Relaxed structures from a DFT study of the reaction Pb (adatom) + Ge (top layer) → Pb (top layer) + Ge (adatom) (incorporation of an adatom) on clean Si(001)-2×1, with its top layer of Ge

They can include metastable forms, forms that only their symmetry keeps from distorting, and reference structures, such as a clean host or a free molecule. Many lattices were held, and may come from another functional. Learned potentials proposed many of the starting structures, and made any amorphous part.

A slab (16 Ge, 32 H, 1 Pb and 96 Si atoms), relaxed in r2SCAN+rVV10 with the first 64 atoms held:
145
Lattice="15.3748 0 0 0 15.3748 0 0 0 25" pbc="T T F"
H 1.922 0.789 6
H 5.766 0.789 6
H 9.609 0.789 6
H 13.453 0.789 6
H 1.922 3.055 6
H 5.766 3.055 6
H 9.609 3.055 6
H 13.453 3.055 6
H 1.922 4.633 6
H 5.766 4.633 6
H 9.609 4.633 6
H 13.453 4.633 6
H 1.922 6.899 6
H 5.766 6.899 6
H 9.609 6.899 6
H 13.453 6.899 6
H 1.922 8.476 6
H 5.766 8.476 6
H 9.609 8.476 6
H 13.453 8.476 6
H 1.922 10.742 6
H 5.766 10.742 6
H 9.609 10.742 6
H 13.453 10.742 6
H 1.922 12.32 6
H 5.766 12.32 6
H 9.609 12.32 6
H 13.453 12.32 6
H 1.922 14.586 6
H 5.766 14.586 6
H 9.609 14.586 6
H 13.453 14.586 6
Si 1.922 1.922 6.968
Si 5.766 1.922 6.968
Si 9.609 1.922 6.968
Si 13.453 1.922 6.968
Si 1.922 5.766 6.968
Si 5.766 5.766 6.968
Si 9.609 5.766 6.968
Si 13.453 5.766 6.968
Si 1.922 9.609 6.968
Si 5.766 9.609 6.968
Si 9.609 9.609 6.968
Si 13.453 9.609 6.968
Si 1.922 13.453 6.968
Si 5.766 13.453 6.968
Si 9.609 13.453 6.968
Si 13.453 13.453 6.968
Si 0 1.922 8.327
Si 3.844 1.922 8.327
Si 7.687 1.922 8.327
Si 11.531 1.922 8.327
Si 0 5.766 8.327
Si 3.844 5.766 8.327
Si 7.687 5.766 8.327
Si 11.531 5.766 8.327
Si 0 9.609 8.327
Si 3.844 9.609 8.327
Si 7.687 9.609 8.327
Si 11.531 9.609 8.327
Si 0 13.453 8.327
Si 3.844 13.453 8.327
Si 7.687 13.453 8.327
Si 11.531 13.453 8.327
Si 3.855 0.003 9.685
Si 7.63 0 9.683
Si 11.541 -0.001 9.682
Si 15.331 0.005 9.692
Si 3.883 3.84 9.673
Si 7.696 3.837 9.67
Si 11.573 3.843 9.683
Si 15.361 3.84 9.676
Si 3.858 7.686 9.682
Si 7.651 7.695 9.672
Si 11.545 7.691 9.672
Si 15.327 7.688 9.68
Si 3.885 11.533 9.687
Si 7.667 11.523 9.7
Si 11.571 11.531 9.689
Si 15.371 11.533 9.688
Si 1.908 0.014 10.984
Si 1.937 3.866 10.964
Si 9.634 3.861 10.985
Si 1.898 7.712 10.965
Si 9.597 7.691 10.956
Si 1.948 11.523 10.988
Si 9.627 11.507 10.991
Si 9.58 15.371 10.958
Si 5.799 3.805 11.058
Si 13.475 3.837 11.098
Si 5.759 7.705 11.09
Si 13.426 7.701 11.096
Si 5.768 11.511 11.13
Si 13.478 11.543 11.103
Si 5.733 15.361 11.122
Si 13.428 15.373 11.115
Si 9.608 1.919 12.297
Si 1.944 1.96 12.317
Si 1.866 5.788 12.294
Si 9.597 5.799 12.315
Si 1.954 9.603 12.335
Si 9.605 9.572 12.335
Si 1.924 13.462 12.313
Si 9.602 13.451 12.301
Si 5.809 5.732 12.38
Si 5.789 1.917 12.507
Si 13.447 1.921 12.503
Si 13.426 5.767 12.459
Si 5.727 9.594 12.542
Si 13.467 9.626 12.485
Si 5.762 13.44 12.518
Si 13.457 13.456 12.514
Si 3.814 5.704 13.582
Si 0.071 1.8 13.78
Si 7.764 1.752 13.801
Si 3.809 2.003 13.81
Si 11.457 2.048 13.788
Si 11.469 5.66 13.766
Si 7.716 5.831 13.759
Si 0.006 5.962 13.762
Si 0.072 9.489 13.771
Si 7.728 9.51 13.792
Si 11.492 9.728 13.779
Si 3.776 13.287 13.807
Si 11.458 13.332 13.784
Si 0.076 13.583 13.8
Si 7.753 13.592 13.798
Si 3.739 9.605 13.866
Ge 8.621 3.808 14.549
Ge 10.592 0.001 14.606
Ge 0.787 3.901 14.577
Ge 0.948 11.526 14.602
Ge 8.624 11.543 14.563
Ge 2.909 15.329 14.641
Ge 10.729 7.695 14.698
Ge 2.983 7.61 15.058
Ge 3.206 3.912 15.196
Ge 0.517 0.012 15.409
Ge 10.997 3.859 15.372
Ge 0.449 7.702 15.399
Ge 3.321 11.483 15.405
Ge 11.001 11.527 15.376
Ge 8.209 15.36 15.425
Pb 8.092 7.647 15.793
Ge 4.566 5.944 15.95

A slab (16 Ge, 32 H, 1 Pb and 96 Si atoms), relaxed in r2SCAN+rVV10 with the first 64 atoms held:
145
Lattice="15.3748 0 0 0 15.3748 0 0 0 25" pbc="T T F"
H 1.922 0.789 6
H 5.766 0.789 6
H 9.609 0.789 6
H 13.453 0.789 6
H 1.922 3.055 6
H 5.766 3.055 6
H 9.609 3.055 6
H 13.453 3.055 6
H 1.922 4.633 6
H 5.766 4.633 6
H 9.609 4.633 6
H 13.453 4.633 6
H 1.922 6.899 6
H 5.766 6.899 6
H 9.609 6.899 6
H 13.453 6.899 6
H 1.922 8.476 6
H 5.766 8.476 6
H 9.609 8.476 6
H 13.453 8.476 6
H 1.922 10.742 6
H 5.766 10.742 6
H 9.609 10.742 6
H 13.453 10.742 6
H 1.922 12.32 6
H 5.766 12.32 6
H 9.609 12.32 6
H 13.453 12.32 6
H 1.922 14.586 6
H 5.766 14.586 6
H 9.609 14.586 6
H 13.453 14.586 6
Si 1.922 1.922 6.968
Si 5.766 1.922 6.968
Si 9.609 1.922 6.968
Si 13.453 1.922 6.968
Si 1.922 5.766 6.968
Si 5.766 5.766 6.968
Si 9.609 5.766 6.968
Si 13.453 5.766 6.968
Si 1.922 9.609 6.968
Si 5.766 9.609 6.968
Si 9.609 9.609 6.968
Si 13.453 9.609 6.968
Si 1.922 13.453 6.968
Si 5.766 13.453 6.968
Si 9.609 13.453 6.968
Si 13.453 13.453 6.968
Si 0 1.922 8.327
Si 3.844 1.922 8.327
Si 7.687 1.922 8.327
Si 11.531 1.922 8.327
Si 0 5.766 8.327
Si 3.844 5.766 8.327
Si 7.687 5.766 8.327
Si 11.531 5.766 8.327
Si 0 9.609 8.327
Si 3.844 9.609 8.327
Si 7.687 9.609 8.327
Si 11.531 9.609 8.327
Si 0 13.453 8.327
Si 3.844 13.453 8.327
Si 7.687 13.453 8.327
Si 11.531 13.453 8.327
Si 3.856 -0.001 9.68
Si 7.642 0.005 9.691
Si 11.539 0.003 9.689
Si 15.32 0 9.683
Si 3.887 3.838 9.673
Si 7.669 3.84 9.679
Si 11.565 3.844 9.682
Si 15.372 3.835 9.665
Si 3.861 7.691 9.675
Si 7.64 7.689 9.684
Si 11.545 7.688 9.679
Si 15.338 7.695 9.668
Si 3.895 11.534 9.679
Si 7.692 11.529 9.697
Si 11.573 11.529 9.696
Si 15.354 11.529 9.688
Si 1.905 7.693 10.95
Si 9.588 0.014 10.989
Si 1.944 3.844 10.955
Si 9.616 3.871 10.976
Si 9.591 7.715 10.965
Si 1.945 11.53 10.956
Si 9.641 11.504 11.014
Si 1.897 15.373 10.956
Si 5.777 3.831 11.096
Si 13.487 3.817 11.071
Si 5.738 7.698 11.107
Si 13.447 7.71 11.082
Si 5.79 11.537 11.106
Si 13.469 11.515 11.129
Si 5.739 15.37 11.115
Si 13.423 15.364 11.121
Si 1.925 1.922 12.287
Si 9.622 1.961 12.33
Si 1.908 5.772 12.278
Si 9.536 5.803 12.296
Si 1.927 9.608 12.293
Si 1.922 13.452 12.291
Si 9.611 13.459 12.323
Si 13.495 5.753 12.393
Si 9.652 9.575 12.371
Si 5.76 1.916 12.507
Si 13.472 1.92 12.505
Si 5.718 5.754 12.463
Si 5.771 9.625 12.498
Si 13.438 9.595 12.536
Si 13.453 13.441 12.517
Si 5.772 13.454 12.515
Si 11.481 5.715 13.573
Si 0.082 1.782 13.782
Si 7.748 1.76 13.805
Si 11.495 1.998 13.811
Si 3.766 2.051 13.783
Si 3.749 5.64 13.764
Si 0.049 5.887 13.757
Si 7.677 5.894 13.756
Si 0.074 9.469 13.775
Si 7.751 9.527 13.786
Si 3.779 9.74 13.779
Si 3.772 13.326 13.781
Si 11.47 13.287 13.814
Si 0.077 13.569 13.785
Si 7.758 13.598 13.813
Si 11.471 9.596 13.87
Ge 0.917 3.845 14.581
Ge 8.494 3.856 14.552
Ge 2.906 7.691 14.59
Ge 0.939 11.516 14.592
Ge 8.645 11.551 14.577
Ge 2.904 15.373 14.592
Ge 10.599 15.325 14.651
Ge 10.904 7.597 15.123
Ge 10.922 3.911 15.2
Ge 3.305 3.853 15.385
Ge 0.506 7.67 15.38
Ge 3.322 11.53 15.39
Ge 11.013 11.477 15.399
Ge 0.523 15.365 15.398
Ge 8.207 15.372 15.434
Pb 8.141 7.675 15.785
Ge 12.477 5.847 15.88

A slab (16 Ge, 32 H, 1 Pb and 96 Si atoms), relaxed in r2SCAN+rVV10 with the first 64 atoms held:
145
Lattice="15.3748 0 0 0 15.3748 0 0 0 25" pbc="T T F"
H 1.922 0.789 6
H 5.766 0.789 6
H 9.609 0.789 6
H 13.453 0.789 6
H 1.922 3.055 6
H 5.766 3.055 6
H 9.609 3.055 6
H 13.453 3.055 6
H 1.922 4.633 6
H 5.766 4.633 6
H 9.609 4.633 6
H 13.453 4.633 6
H 1.922 6.899 6
H 5.766 6.899 6
H 9.609 6.899 6
H 13.453 6.899 6
H 1.922 8.476 6
H 5.766 8.476 6
H 9.609 8.476 6
H 13.453 8.476 6
H 1.922 10.742 6
H 5.766 10.742 6
H 9.609 10.742 6
H 13.453 10.742 6
H 1.922 12.32 6
H 5.766 12.32 6
H 9.609 12.32 6
H 13.453 12.32 6
H 1.922 14.586 6
H 5.766 14.586 6
H 9.609 14.586 6
H 13.453 14.586 6
Si 1.922 1.922 6.968
Si 5.766 1.922 6.968
Si 9.609 1.922 6.968
Si 13.453 1.922 6.968
Si 1.922 5.766 6.968
Si 5.766 5.766 6.968
Si 9.609 5.766 6.968
Si 13.453 5.766 6.968
Si 1.922 9.609 6.968
Si 5.766 9.609 6.968
Si 9.609 9.609 6.968
Si 13.453 9.609 6.968
Si 1.922 13.453 6.968
Si 5.766 13.453 6.968
Si 9.609 13.453 6.968
Si 13.453 13.453 6.968
Si 0 1.922 8.327
Si 3.844 1.922 8.327
Si 7.687 1.922 8.327
Si 11.531 1.922 8.327
Si 0 5.766 8.327
Si 3.844 5.766 8.327
Si 7.687 5.766 8.327
Si 11.531 5.766 8.327
Si 0 9.609 8.327
Si 3.844 9.609 8.327
Si 7.687 9.609 8.327
Si 11.531 9.609 8.327
Si 0 13.453 8.327
Si 3.844 13.453 8.327
Si 7.687 13.453 8.327
Si 11.531 13.453 8.327
Si 7.642 0 9.678
Si 3.884 3.849 9.665
Si 7.686 3.846 9.688
Si 11.576 3.847 9.69
Si 15.368 3.845 9.672
Si 3.876 7.682 9.693
Si 7.648 7.686 9.694
Si 11.542 7.685 9.688
Si 15.333 7.688 9.678
Si 3.891 11.535 9.678
Si 7.679 11.532 9.691
Si 11.564 11.535 9.697
Si 15.359 11.533 9.677
Si 3.837 15.366 9.663
Si 11.542 15.372 9.681
Si 15.321 15.373 9.678
Si 1.893 0 10.957
Si 9.588 0.02 10.969
Si 1.946 3.847 10.952
Si 9.637 3.884 10.998
Si 1.909 7.685 10.956
Si 9.593 7.669 10.989
Si 1.941 11.53 10.954
Si 9.62 11.526 11.011
Si 13.43 0.001 11.107
Si 5.774 3.861 11.077
Si 13.49 3.852 11.096
Si 5.762 7.666 11.142
Si 13.438 7.692 11.103
Si 5.785 11.532 11.109
Si 13.477 11.536 11.107
Si 5.721 15.349 11.067
Si 1.934 1.926 12.284
Si 9.665 1.942 12.303
Si 1.93 5.764 12.293
Si 1.925 9.609 12.286
Si 9.609 9.579 12.334
Si 1.909 13.451 12.288
Si 9.574 13.488 12.33
Si 5.714 1.907 12.393
Si 9.578 5.784 12.379
Si 13.49 1.93 12.48
Si 5.798 5.729 12.544
Si 13.466 5.77 12.487
Si 5.759 9.617 12.499
Si 13.462 9.617 12.494
Si 5.737 13.459 12.505
Si 13.454 13.454 12.503
Si 7.715 1.845 13.586
Si 0.092 1.803 13.77
Si 3.792 2.044 13.765
Si 11.526 2.118 13.775
Si 3.782 5.621 13.781
Si 11.494 5.655 13.779
Si 0.077 5.894 13.775
Si 0.077 9.482 13.773
Si 7.735 9.516 13.786
Si 3.769 9.733 13.778
Si 11.485 9.726 13.787
Si 3.751 13.316 13.781
Si 11.457 13.34 13.782
Si 0.069 13.584 13.788
Si 7.701 13.576 13.834
Si 7.765 5.731 13.886
Ge 2.916 0.003 14.583
Ge 10.739 0.06 14.594
Ge 0.948 3.85 14.594
Ge 2.918 7.674 14.587
Ge 0.933 11.531 14.593
Ge 8.626 11.535 14.594
Ge 10.726 7.684 14.705
Ge 8.55 3.749 15.036
Ge 8.32 0.084 15.223
Ge 0.532 0.012 15.389
Ge 3.343 3.825 15.391
Ge 11.081 3.865 15.402
Ge 0.532 7.688 15.383
Ge 3.317 11.523 15.396
Ge 11.008 11.537 15.386
Pb 8.119 7.677 15.81
Ge 6.938 2.115 15.936

A slab (16 Ge, 32 H, 1 Pb and 96 Si atoms), relaxed in r2SCAN+rVV10 with the first 64 atoms held:
145
Lattice="15.3748 0 0 0 15.3748 0 0 0 25" pbc="T T F"
H 1.922 0.789 6
H 5.766 0.789 6
H 9.609 0.789 6
H 13.453 0.789 6
H 1.922 3.055 6
H 5.766 3.055 6
H 9.609 3.055 6
H 13.453 3.055 6
H 1.922 4.633 6
H 5.766 4.633 6
H 9.609 4.633 6
H 13.453 4.633 6
H 1.922 6.899 6
H 5.766 6.899 6
H 9.609 6.899 6
H 13.453 6.899 6
H 1.922 8.476 6
H 5.766 8.476 6
H 9.609 8.476 6
H 13.453 8.476 6
H 1.922 10.742 6
H 5.766 10.742 6
H 9.609 10.742 6
H 13.453 10.742 6
H 1.922 12.32 6
H 5.766 12.32 6
H 9.609 12.32 6
H 13.453 12.32 6
H 1.922 14.586 6
H 5.766 14.586 6
H 9.609 14.586 6
H 13.453 14.586 6
Si 1.922 1.922 6.968
Si 5.766 1.922 6.968
Si 9.609 1.922 6.968
Si 13.453 1.922 6.968
Si 1.922 5.766 6.968
Si 5.766 5.766 6.968
Si 9.609 5.766 6.968
Si 13.453 5.766 6.968
Si 1.922 9.609 6.968
Si 5.766 9.609 6.968
Si 9.609 9.609 6.968
Si 13.453 9.609 6.968
Si 1.922 13.453 6.968
Si 5.766 13.453 6.968
Si 9.609 13.453 6.968
Si 13.453 13.453 6.968
Si 0 1.922 8.327
Si 3.844 1.922 8.327
Si 7.687 1.922 8.327
Si 11.531 1.922 8.327
Si 0 5.766 8.327
Si 3.844 5.766 8.327
Si 7.687 5.766 8.327
Si 11.531 5.766 8.327
Si 0 9.609 8.327
Si 3.844 9.609 8.327
Si 7.687 9.609 8.327
Si 11.531 9.609 8.327
Si 0 13.453 8.327
Si 3.844 13.453 8.327
Si 7.687 13.453 8.327
Si 11.531 13.453 8.327
Si 3.846 -0.001 9.69
Si 7.634 0.001 9.68
Si 15.328 -0.001 9.692
Si 3.881 3.846 9.687
Si 7.677 3.846 9.686
Si 11.575 3.846 9.691
Si 15.362 3.845 9.682
Si 3.865 7.685 9.681
Si 7.643 7.686 9.68
Si 11.533 7.678 9.663
Si 15.338 7.687 9.675
Si 3.894 11.535 9.679
Si 7.685 11.532 9.682
Si 11.566 11.537 9.676
Si 15.37 11.532 9.679
Si 11.553 15.37 9.694
Si 1.933 3.857 10.982
Si 9.628 3.861 10.986
Si 1.911 7.71 10.965
Si 9.594 7.688 10.96
Si 9.633 11.517 10.984
Si 1.951 11.555 10.969
Si 1.893 15.363 10.991
Si 9.583 15.372 10.959
Si 5.738 0.004 11.111
Si 5.783 3.834 11.104
Si 13.482 3.827 11.115
Si 5.751 7.688 11.11
Si 13.422 7.661 11.064
Si 5.796 11.552 11.094
Si 13.468 11.558 11.079
Si 13.442 15.35 11.139
Si 1.916 1.93 12.31
Si 9.601 1.92 12.297
Si 1.899 5.803 12.316
Si 9.599 5.797 12.325
Si 1.983 9.63 12.297
Si 9.624 9.582 12.319
Si 1.892 13.444 12.342
Si 9.608 13.452 12.307
Si 13.42 9.601 12.38
Si 5.758 1.921 12.513
Si 13.454 1.908 12.519
Si 5.765 5.751 12.489
Si 13.443 5.761 12.489
Si 5.8 9.632 12.468
Si 5.762 13.465 12.506
Si 13.488 13.427 12.554
Si 0.038 9.557 13.589
Si 0.067 1.756 13.806
Si 7.75 1.767 13.794
Si 3.764 2.05 13.797
Si 11.452 2.035 13.784
Si 3.775 5.64 13.774
Si 11.474 5.641 13.78
Si 0.037 5.849 13.809
Si 7.734 5.846 13.792
Si 7.758 9.544 13.774
Si 11.513 9.724 13.761
Si 3.84 9.809 13.768
Si 3.773 13.329 13.784
Si 11.468 13.319 13.788
Si 7.749 13.611 13.796
Si 0.106 13.445 13.875
Ge 0.936 3.799 14.637
Ge 8.625 3.809 14.564
Ge 3.061 7.742 14.576
Ge 8.639 11.574 14.567
Ge 2.896 15.369 14.605
Ge 10.593 15.362 14.607
Ge 10.756 7.694 14.685
Ge 0.855 11.453 15.076
Ge 0.639 7.757 15.2
Ge 8.209 0.001 15.416
Ge 11.002 3.839 15.381
Ge 3.327 3.854 15.406
Ge 3.39 11.543 15.414
Ge 11.029 11.511 15.375
Ge 0.524 15.329 15.407
Pb 8.144 7.705 15.792
Ge 14.635 9.783 15.951

A slab (16 Ge, 32 H, 1 Pb and 96 Si atoms), relaxed in r2SCAN+rVV10 with the first 64 atoms held:
145
Lattice="15.3748 0 0 0 15.3748 0 0 0 25" pbc="T T F"
H 1.922 0.789 6
H 5.766 0.789 6
H 9.609 0.789 6
H 13.453 0.789 6
H 1.922 3.055 6
H 5.766 3.055 6
H 9.609 3.055 6
H 13.453 3.055 6
H 1.922 4.633 6
H 5.766 4.633 6
H 9.609 4.633 6
H 13.453 4.633 6
H 1.922 6.899 6
H 5.766 6.899 6
H 9.609 6.899 6
H 13.453 6.899 6
H 1.922 8.476 6
H 5.766 8.476 6
H 9.609 8.476 6
H 13.453 8.476 6
H 1.922 10.742 6
H 5.766 10.742 6
H 9.609 10.742 6
H 13.453 10.742 6
H 1.922 12.32 6
H 5.766 12.32 6
H 9.609 12.32 6
H 13.453 12.32 6
H 1.922 14.586 6
H 5.766 14.586 6
H 9.609 14.586 6
H 13.453 14.586 6
Si 1.922 1.922 6.968
Si 5.766 1.922 6.968
Si 9.609 1.922 6.968
Si 13.453 1.922 6.968
Si 1.922 5.766 6.968
Si 5.766 5.766 6.968
Si 9.609 5.766 6.968
Si 13.453 5.766 6.968
Si 1.922 9.609 6.968
Si 5.766 9.609 6.968
Si 9.609 9.609 6.968
Si 13.453 9.609 6.968
Si 1.922 13.453 6.968
Si 5.766 13.453 6.968
Si 9.609 13.453 6.968
Si 13.453 13.453 6.968
Si 0 1.922 8.327
Si 3.844 1.922 8.327
Si 7.687 1.922 8.327
Si 11.531 1.922 8.327
Si 0 5.766 8.327
Si 3.844 5.766 8.327
Si 7.687 5.766 8.327
Si 11.531 5.766 8.327
Si 0 9.609 8.327
Si 3.844 9.609 8.327
Si 7.687 9.609 8.327
Si 11.531 9.609 8.327
Si 0 13.453 8.327
Si 3.844 13.453 8.327
Si 7.687 13.453 8.327
Si 11.531 13.453 8.327
Si 7.679 0 9.686
Si 11.575 0.001 9.688
Si 15.351 0.004 9.691
Si 3.856 3.841 9.676
Si 7.634 3.842 9.68
Si 11.533 3.846 9.683
Si 15.333 3.838 9.67
Si 3.902 7.688 9.684
Si 7.663 7.69 9.677
Si 11.563 7.685 9.684
Si 15.371 7.693 9.673
Si 3.873 11.529 9.685
Si 7.65 11.529 9.691
Si 11.545 11.532 9.683
Si 15.334 11.533 9.68
Si 3.89 15.373 9.678
Si 1.942 0.001 10.96
Si 9.634 0.009 10.98
Si 1.899 3.839 10.954
Si 9.577 3.85 10.971
Si 1.949 7.69 10.956
Si 9.61 7.684 10.966
Si 1.911 11.533 10.956
Si 9.601 11.525 10.981
Si 13.463 0.014 11.134
Si 5.734 3.835 11.105
Si 13.438 3.826 11.085
Si 5.79 7.684 11.126
Si 13.479 7.704 11.085
Si 5.757 11.516 11.129
Si 13.435 11.552 11.107
Si 5.784 15.365 11.105
Si 1.917 1.923 12.296
Si 9.618 1.938 12.31
Si 1.916 5.764 12.282
Si 9.451 5.77 12.295
Si 1.946 9.612 12.291
Si 9.584 9.592 12.306
Si 1.922 13.452 12.291
Si 9.604 13.455 12.314
Si 13.513 5.765 12.43
Si 5.761 1.908 12.488
Si 13.435 1.945 12.535
Si 5.77 5.744 12.499
Si 5.821 9.597 12.539
Si 13.505 9.623 12.485
Si 5.769 13.449 12.508
Si 13.447 13.462 12.525
Si 11.445 5.809 13.536
Si 11.498 9.656 13.736
Si 3.774 1.788 13.781
Si 11.431 1.862 13.822
Si 7.75 2.024 13.76
Si 0.068 2.057 13.789
Si 0.078 5.638 13.786
Si 7.701 5.681 13.844
Si 3.769 5.883 13.76
Si 3.8 9.479 13.779
Si 7.823 9.635 13.833
Si 0.103 9.748 13.787
Si 0.077 13.328 13.785
Si 7.752 13.33 13.802
Si 3.772 13.577 13.78
Si 11.453 13.629 13.811
Ge 0.935 0.006 14.596
Ge 8.62 0 14.585
Ge 2.911 3.838 14.592
Ge 0.949 7.689 14.593
Ge 2.922 11.524 14.594
Ge 10.513 11.625 14.666
Ge 10.585 3.904 14.819
Ge 10.722 7.704 14.847
Ge 10.997 0.049 15.423
Ge 0.521 3.845 15.402
Ge 8.077 3.825 15.378
Ge 3.336 7.676 15.378
Ge 0.535 11.538 15.403
Ge 8.134 11.51 15.391
Ge 3.318 15.371 15.392
Pb 7.957 7.614 15.744
Ge 11.553 5.792 16.139

A slab (16 Ge, 32 H, 1 Pb and 96 Si atoms), relaxed in r2SCAN+rVV10 with the first 64 atoms held:
145
Lattice="15.3748 0 0 0 15.3748 0 0 0 25" pbc="T T F"
H 1.922 0.789 6
H 5.766 0.789 6
H 9.609 0.789 6
H 13.453 0.789 6
H 1.922 3.055 6
H 5.766 3.055 6
H 9.609 3.055 6
H 13.453 3.055 6
H 1.922 4.633 6
H 5.766 4.633 6
H 9.609 4.633 6
H 13.453 4.633 6
H 1.922 6.899 6
H 5.766 6.899 6
H 9.609 6.899 6
H 13.453 6.899 6
H 1.922 8.476 6
H 5.766 8.476 6
H 9.609 8.476 6
H 13.453 8.476 6
H 1.922 10.742 6
H 5.766 10.742 6
H 9.609 10.742 6
H 13.453 10.742 6
H 1.922 12.32 6
H 5.766 12.32 6
H 9.609 12.32 6
H 13.453 12.32 6
H 1.922 14.586 6
H 5.766 14.586 6
H 9.609 14.586 6
H 13.453 14.586 6
Si 1.922 1.922 6.968
Si 5.766 1.922 6.968
Si 9.609 1.922 6.968
Si 13.453 1.922 6.968
Si 1.922 5.766 6.968
Si 5.766 5.766 6.968
Si 9.609 5.766 6.968
Si 13.453 5.766 6.968
Si 1.922 9.609 6.968
Si 5.766 9.609 6.968
Si 9.609 9.609 6.968
Si 13.453 9.609 6.968
Si 1.922 13.453 6.968
Si 5.766 13.453 6.968
Si 9.609 13.453 6.968
Si 13.453 13.453 6.968
Si 0 1.922 8.327
Si 3.844 1.922 8.327
Si 7.687 1.922 8.327
Si 11.531 1.922 8.327
Si 0 5.766 8.327
Si 3.844 5.766 8.327
Si 7.687 5.766 8.327
Si 11.531 5.766 8.327
Si 0 9.609 8.327
Si 3.844 9.609 8.327
Si 7.687 9.609 8.327
Si 11.531 9.609 8.327
Si 0 13.453 8.327
Si 3.844 13.453 8.327
Si 7.687 13.453 8.327
Si 11.531 13.453 8.327
Si 3.889 0.002 9.678
Si 7.679 0 9.687
Si 11.575 -0.001 9.688
Si 3.873 3.846 9.685
Si 7.65 3.846 9.691
Si 11.546 3.842 9.684
Si 15.335 3.841 9.68
Si 3.9 7.686 9.683
Si 7.662 7.684 9.676
Si 11.564 7.689 9.683
Si 15.37 7.682 9.674
Si 3.855 11.534 9.676
Si 7.634 11.533 9.681
Si 11.533 11.529 9.683
Si 15.332 11.536 9.671
Si 15.351 15.371 9.692
Si 1.941 0 10.96
Si 1.911 3.844 10.956
Si 9.601 3.849 10.981
Si 1.949 7.686 10.957
Si 9.61 7.69 10.963
Si 1.898 11.536 10.955
Si 9.579 11.52 10.97
Si 9.634 15.365 10.981
Si 5.783 0.013 11.105
Si 13.437 3.821 11.107
Si 5.758 3.861 11.129
Si 5.79 7.693 11.124
Si 13.479 7.671 11.087
Si 5.733 11.541 11.104
Si 13.437 11.545 11.087
Si 13.462 15.359 11.135
Si 1.922 1.924 12.29
Si 9.604 1.92 12.317
Si 1.947 5.764 12.293
Si 9.586 5.783 12.304
Si 1.914 9.612 12.283
Si 9.453 9.601 12.295
Si 9.618 13.434 12.306
Si 1.917 13.453 12.297
Si 13.508 9.608 12.436
Si 5.768 1.929 12.508
Si 13.447 1.911 12.526
Si 5.822 5.781 12.54
Si 13.507 5.751 12.485
Si 5.77 9.632 12.497
Si 13.434 13.427 12.538
Si 5.759 13.469 12.487
Si 11.441 9.553 13.546
Si 11.499 5.709 13.732
Si 11.455 1.737 13.815
Si 3.771 1.804 13.779
Si 0.078 2.044 13.784
Si 7.75 2.051 13.805
Si 0.104 5.622 13.789
Si 7.825 5.744 13.831
Si 3.801 5.901 13.781
Si 3.77 9.496 13.758
Si 0.077 9.733 13.787
Si 7.701 9.696 13.84
Si 0.068 13.314 13.791
Si 7.751 13.359 13.754
Si 11.428 13.504 13.822
Si 3.773 13.592 13.781
Ge 8.62 0.006 14.584
Ge 2.922 3.857 14.597
Ge 0.95 7.683 14.594
Ge 2.911 11.54 14.59
Ge 0.936 15.366 14.594
Ge 10.513 3.741 14.666
Ge 10.568 11.464 14.817
Ge 10.722 7.654 14.854
Ge 3.319 0.009 15.391
Ge 0.533 3.833 15.406
Ge 8.133 3.872 15.392
Ge 3.337 7.705 15.379
Ge 0.524 11.526 15.404
Ge 8.066 11.555 15.37
Ge 10.996 15.317 15.424
Pb 7.964 7.768 15.746
Ge 11.51 9.575 16.156
